Relaxed structures from a DFT study of the aqueous equilibrium [Al(H2O)6]³⁺ + C3H6NO2⁻ ⇌ [Al(C3H7NO2)(OH)(H2O)4]²⁺ + H2O; ligand, in any protonation state: β-alaninate

They can include metastable forms and fragments. Learned potentials proposed many of the starting structures.

A dissolved species (1 Al, 3 C, 16 H, 1 N and 7 O atoms, charge +2, singlet), relaxed in B3LYP-D4 in a continuum of water:
28
pbc="F F F"
Al -0.898 0.665 -0.786
N 2.15 -1.488 0.163
C 1.413 -1.876 1.404
C 1.211 -0.691 2.341
C 0.43 0.441 1.701
O -0.561 0.085 0.953
O 0.763 1.628 1.868
H 3.06 -1.064 0.386
H 2.343 -2.315 -0.414
H 1.995 -2.66 1.906
H 0.454 -2.303 1.084
H 0.636 -1.047 3.212
H 2.17 -0.305 2.713
O -1.459 1.272 -2.544
O -1.598 -1.121 -1.156
O 0.746 0.251 -1.399
O -0.518 2.497 -0.262
O -2.766 1.09 -0.293
H 1.607 -0.797 -0.451
H -2.398 1.353 -2.784
H -0.975 0.966 -3.329
H -1.603 -1.435 -2.076
H -1.235 -1.843 -0.613
H 1.317 0.989 -1.653
H 0.009 2.458 0.589
H -0.042 3.07 -0.886
H -3.342 0.36 -0.009
H -2.91 1.82 0.332

A dissolved species (1 Al, 3 C, 14 H, 1 N and 6 O atoms, charge +2, singlet), relaxed in B3LYP-D4 in a continuum of water:
25
pbc="F F F"
Al -0.741 -0.142 -0.11
N 0.905 -0.778 0.816
C 2.191 -0.349 0.198
C 2.281 1.167 0.082
C 1.273 1.794 -0.865
O 0.104 1.227 -0.963
O 1.55 2.813 -1.502
H 0.893 -0.466 1.793
H 0.905 -1.803 0.866
H 3.026 -0.723 0.806
H 2.258 -0.819 -0.794
H 3.29 1.455 -0.242
H 2.122 1.629 1.074
O -1.708 -1.581 0.76
O -0.398 -1.342 -1.585
O -2.416 0.333 -0.969
O -1.211 1.021 1.362
H -2.68 -1.59 0.762
H -1.415 -2.03 1.572
H -0.203 -0.977 -2.465
H -0.93 -2.146 -1.712
H -2.83 -0.255 -1.622
H -3.131 0.761 -0.467
H -1.189 1.986 1.243
H -1.948 0.814 1.961

A dissolved species (1 Al, 3 C, 16 H, 1 N and 7 O atoms, charge +2, singlet), relaxed in B3LYP-D4 in a continuum of water:
28
pbc="F F F"
Al -0.788 0.712 -0.857
N 1.316 -2.258 0.543
C 0.977 -1.785 1.92
C 1.575 -0.415 2.218
C 1.109 0.667 1.264
O -0.118 0.575 0.871
O 1.884 1.559 0.877
H 0.981 -3.218 0.402
H 2.334 -2.276 0.393
H -0.117 -1.77 1.992
H 1.365 -2.527 2.63
H 2.674 -0.447 2.216
H 1.259 -0.124 3.234
O -1.632 1.077 -2.581
O 0.518 2.096 -1.301
O -1.965 2.142 -0.177
O 0.192 -0.696 -1.39
O -2.327 -0.431 -0.463
H -1.094 1.417 -3.317
H -2.219 0.397 -2.953
H 1.033 1.965 -2.114
H 1.177 2.118 -0.544
H -2.336 2.786 -0.804
H -1.654 2.643 0.595
H 0.88 -1.661 -0.231
H 0.114 -1.015 -2.298
H -2.148 -1.375 -0.319
H -2.989 -0.156 0.194

A dissolved species (1 Al, 3 C, 16 H, 1 N and 7 O atoms, charge +2, singlet), relaxed in B3LYP-D4 in a continuum of water:
28
pbc="F F F"
Al 1.154 -0.383 -0.542
N -1.507 1.865 1.169
C -2.566 1.046 0.504
C -2.577 -0.391 1.008
C -1.256 -1.105 0.796
O -0.635 -0.819 -0.298
O -0.803 -1.887 1.652
H -1.581 2.849 0.883
H -1.607 1.847 2.192
H -3.533 1.525 0.707
H -2.373 1.093 -0.575
H -2.847 -0.444 2.072
H -3.35 -0.941 0.445
O 0.64 0.596 -2.169
O 1.674 -1.694 0.802
O 1.344 -1.891 -1.802
O 3.016 0.02 -0.954
O 1.023 1.023 0.575
H -0.271 0.936 -2.187
H 1.214 1.326 -2.454
H 0.844 -1.962 1.298
H 2.332 -1.417 1.461
H 1.907 -2.644 -1.558
H 1.484 -1.718 -2.747
H 3.555 0.501 -0.304
H 3.593 -0.635 -1.382
H 1.639 1.76 0.478
H -0.512 1.546 0.93

A dissolved species with 12 outer waters (1 Al, 3 C, 40 H, 1 N and 19 O atoms, charge +2, singlet), relaxed in B3LYP-D4 in a continuum of water:
64
pbc="F F F"
Al -0.1 -0.08 0.312
N 3.065 -2.398 0.299
C 2.758 -2.677 1.732
C 2.951 -1.441 2.604
C 2.071 -0.284 2.171
O 0.84 -0.582 1.903
O 2.53 0.865 2.057
H 4.046 -2.121 0.174
H 2.896 -3.242 -0.284
H 3.419 -3.486 2.067
H 1.723 -3.033 1.773
H 2.672 -1.709 3.637
H 4.001 -1.115 2.615
O -1.108 0.499 -1.188
O -0.828 -1.868 0.123
O 1.345 -0.53 -0.715
O 0.47 1.76 0.664
O -1.664 0.236 1.435
H 2.449 -1.628 -0.103
H -1.847 1.172 -1.183
H -0.81 0.318 -2.124
H -0.509 -2.323 -0.696
H -0.856 -2.549 0.859
H 1.692 0.122 -1.35
H 1.317 1.681 1.188
H 0.659 2.345 -0.129
H -2.365 -0.427 1.34
H -2.125 1.123 1.513
O -0.199 -0.07 -3.631
H 0.662 0.392 -3.499
H 0.004 -1.012 -3.481
O -1.419 4.221 -2.302
H -2.058 3.567 -1.921
H -1.517 4.144 -3.263
O -2.993 2.34 -1.127
H -3.877 2.113 -1.503
H -3.12 2.5 -0.163
O 2.046 1.297 -2.814
H 1.723 2.13 -2.393
H 2.854 1.527 -3.295
O -2.92 2.564 1.601
H -2.208 3.195 1.887
H -3.639 2.638 2.246
O 0.447 -2.56 -2.182
H 1.04 -3.329 -2.046
H 0.914 -1.802 -1.73
O 0.944 3.345 -1.403
H 1.482 4.118 -1.174
H 0.086 3.703 -1.77
O -5.396 1.713 -2.29
H -6.098 2.354 -2.096
H -5.762 0.859 -2.01
O -0.948 -3.687 2.036
H -0.859 -3.128 2.849
H -1.831 -4.083 2.089
O 2.263 -4.594 -1.401
H 2.892 -4.983 -2.029
H 1.853 -5.353 -0.955
O -0.669 3.9 2.179
H -0.202 3.194 1.685
H -0.504 4.711 1.674
O -0.446 -1.867 3.992
H -0.012 -1.331 3.29
H -1.224 -1.351 4.256
